Relaxed point defects in Ti3B4 (Immm)

Each is one defect in a periodic cell, named by the atoms that it adds and removes. Nearby atoms may have rearranged, and its site needn't be the most stable one. Unless it was free, the lattice is the bulk crystal's, which may come from another functional.

Si in place of one Ti atom (B60SiTi44), relaxed in r2SCAN:
105
Lattice="0 9.7685 0 7.583 -4.8842 6.8604 7.583 4.8842 -6.8604" pbc="T T T"
B 7.587 6.527 -5.06
B 7.589 9.77 -5.052
B 7.587 13.013 -5.059
Ti 6.105 4.886 -4.315
Si 9.101 4.884 -4.32
Ti 6.08 8.132 -4.32
Ti 9.102 8.142 -4.312
Ti 6.08 11.407 -4.32
Ti 9.102 11.398 -4.312
Ti 4.555 3.259 -2.542
Ti 7.611 3.271 -2.547
Ti 10.593 3.27 -2.547
Ti 4.555 6.512 -2.542
Ti 7.611 6.5 -2.547
Ti 10.593 6.501 -2.547
Ti 4.562 9.77 -2.548
Ti 7.585 9.77 -2.539
Ti 10.619 9.77 -2.539
B 3.037 1.628 -1.809
B 6.072 1.632 -1.81
B 9.102 1.63 -1.809
B 12.132 1.632 -1.81
B 3.039 4.886 -1.808
B 6.076 4.886 -1.82
B 12.128 4.885 -1.82
B 3.036 8.144 -1.809
B 6.072 8.139 -1.81
B 9.102 8.141 -1.809
B 12.132 8.139 -1.81
B 9.102 4.886 -1.688
B 1.519 1.623 -0.888
B 4.55 1.628 -0.882
B 7.585 1.634 -0.887
B 10.619 1.634 -0.887
B 13.654 1.628 -0.881
B 1.519 4.886 -0.885
B 4.555 4.886 -0.884
B 7.577 4.886 -0.872
B 10.628 4.886 -0.872
B 13.649 4.886 -0.884
B 1.519 8.148 -0.888
B 4.55 8.143 -0.882
B 7.585 8.137 -0.887
B 10.619 8.137 -0.886
B 13.654 8.143 -0.881
Ti 0.014 0.001 0.008
Ti 3.024 0.001 0.007
Ti 6.067 0.001 0.001
Ti 12.137 0.001 0.001
Ti 0.004 3.254 0
Ti 3.033 3.254 0
Ti 6.073 3.258 -0.005
Ti 9.102 3.253 0.008
Ti 12.132 3.258 -0.005
Ti 0.005 6.518 0
Ti 3.033 6.518 0
Ti 6.073 6.513 -0.005
Ti 9.102 6.518 0.008
Ti 12.132 6.513 -0.005
Ti 9.102 9.77 -0.003
B 1.519 1.637 0.872
B 4.549 1.623 0.883
B 7.581 1.628 0.884
B 10.623 1.628 0.884
B 13.655 1.623 0.883
B 1.519 4.886 0.882
B 4.552 4.886 0.885
B 7.579 4.886 0.894
B 10.625 4.886 0.894
B 13.652 4.885 0.885
B 1.519 8.135 0.872
B 4.549 8.148 0.883
B 7.581 8.143 0.884
B 10.623 8.143 0.884
B 13.655 8.149 0.883
B 3.034 1.644 1.8
B 6.061 1.622 1.812
B 9.102 1.629 1.806
B 12.144 1.622 1.812
B 3.032 4.886 1.809
B 6.064 4.886 1.814
B 9.102 4.886 1.812
B 12.14 4.886 1.814
B 3.034 8.128 1.8
B 6.06 8.149 1.812
B 9.102 8.142 1.805
B 12.144 8.149 1.812
Ti 4.515 0.001 2.546
Ti 7.595 0.001 2.542
Ti 10.609 0.001 2.542
Ti 4.541 3.248 2.54
Ti 7.584 3.255 2.544
Ti 10.62 3.255 2.544
Ti 4.54 6.523 2.54
Ti 7.584 6.516 2.544
Ti 10.621 6.516 2.544
Ti 6.066 -1.625 4.319
Ti 9.102 -1.626 4.317
Ti 6.066 1.628 4.319
Ti 9.102 1.629 4.317
Ti 6.058 4.886 4.312
Ti 9.102 4.886 4.317
B 7.584 -3.257 5.052
B 7.582 0.001 5.052
B 7.584 3.259 5.052

Si in place of one B atom (B59SiTi45), relaxed in r2SCAN:
105
Lattice="0 9.7685 0 7.583 -4.8842 6.8604 7.583 4.8842 -6.8604" pbc="T T T"
B 7.583 6.521 -5.062
B 7.588 9.77 -5.05
B 7.583 13.018 -5.062
Ti 9.102 4.885 -4.403
Ti 6.07 4.886 -4.32
Ti 6.064 8.146 -4.32
Ti 9.102 8.144 -4.322
Ti 6.064 11.393 -4.32
Ti 9.102 11.396 -4.322
Ti 7.506 3.195 -2.555
Ti 10.699 3.194 -2.555
Ti 7.505 6.577 -2.555
Ti 10.7 6.577 -2.555
Ti 4.546 3.255 -2.539
Ti 4.546 6.516 -2.539
Ti 4.541 9.77 -2.538
Ti 7.588 9.77 -2.538
Ti 10.616 9.77 -2.538
Si 9.102 4.886 -1.959
B 3.032 1.63 -1.81
B 6.056 1.613 -1.797
B 9.102 1.628 -1.804
B 12.149 1.612 -1.797
B 3.027 4.886 -1.808
B 6.038 4.886 -1.802
B 12.166 4.886 -1.802
B 3.032 8.141 -1.809
B 9.102 8.143 -1.804
B 6.055 8.158 -1.797
B 12.149 8.159 -1.797
B 1.519 1.633 -0.888
B 4.545 1.626 -0.881
B 7.581 1.619 -0.876
B 10.623 1.619 -0.875
B 13.659 1.625 -0.881
B 1.519 4.886 -0.883
B 4.532 4.886 -0.88
B 13.672 4.886 -0.88
B 1.519 8.138 -0.888
B 4.545 8.145 -0.881
B 13.659 8.146 -0.881
B 7.581 8.152 -0.876
B 10.623 8.152 -0.875
B 7.482 4.885 -0.83
B 10.722 4.886 -0.829
Ti 6.063 0.001 0.006
Ti 9.102 0.001 0.006
Ti 12.141 0.001 0.006
Ti 6.051 3.25 0.01
Ti 9.102 3.24 0.024
Ti 12.153 3.249 0.01
Ti 0.004 3.259 -0.001
Ti 3.034 3.259 -0.001
Ti 0.004 6.512 -0.001
Ti 3.034 6.512 -0.001
Ti 6.051 6.522 0.01
Ti 9.102 6.531 0.024
Ti 12.153 6.522 0.01
Ti 0.004 9.77 -0.003
Ti 3.034 9.77 -0.003
B 1.519 1.644 0.872
B 4.55 1.631 0.882
B 7.583 1.625 0.887
B 10.621 1.625 0.887
B 13.653 1.631 0.883
B 1.519 4.885 0.882
B 4.546 4.886 0.887
B 7.574 4.886 0.902
B 10.63 4.886 0.902
B 13.658 4.886 0.887
B 1.519 8.127 0.872
B 4.55 8.14 0.882
B 7.583 8.146 0.887
B 10.621 8.146 0.887
B 13.653 8.14 0.883
B 3.038 1.637 1.799
B 6.067 1.627 1.811
B 9.102 1.628 1.813
B 12.137 1.627 1.812
B 3.032 4.885 1.81
B 6.063 4.886 1.823
B 9.102 4.886 1.813
B 12.141 4.886 1.824
B 3.038 8.134 1.799
B 6.067 8.144 1.811
B 9.102 8.144 1.813
B 12.137 8.144 1.812
Ti 4.551 0.001 2.54
Ti 7.58 0.001 2.543
Ti 10.624 0.001 2.543
Ti 4.557 3.262 2.54
Ti 7.583 3.255 2.545
Ti 10.621 3.255 2.545
Ti 4.557 6.509 2.54
Ti 7.583 6.516 2.545
Ti 10.621 6.516 2.545
Ti 6.075 -1.629 4.322
Ti 9.102 -1.625 4.318
Ti 6.075 1.632 4.322
Ti 9.102 1.628 4.318
Ti 6.08 4.886 4.322
Ti 9.102 4.886 4.32
B 7.589 -3.255 5.051
B 7.594 0.001 5.053
B 7.589 3.257 5.051
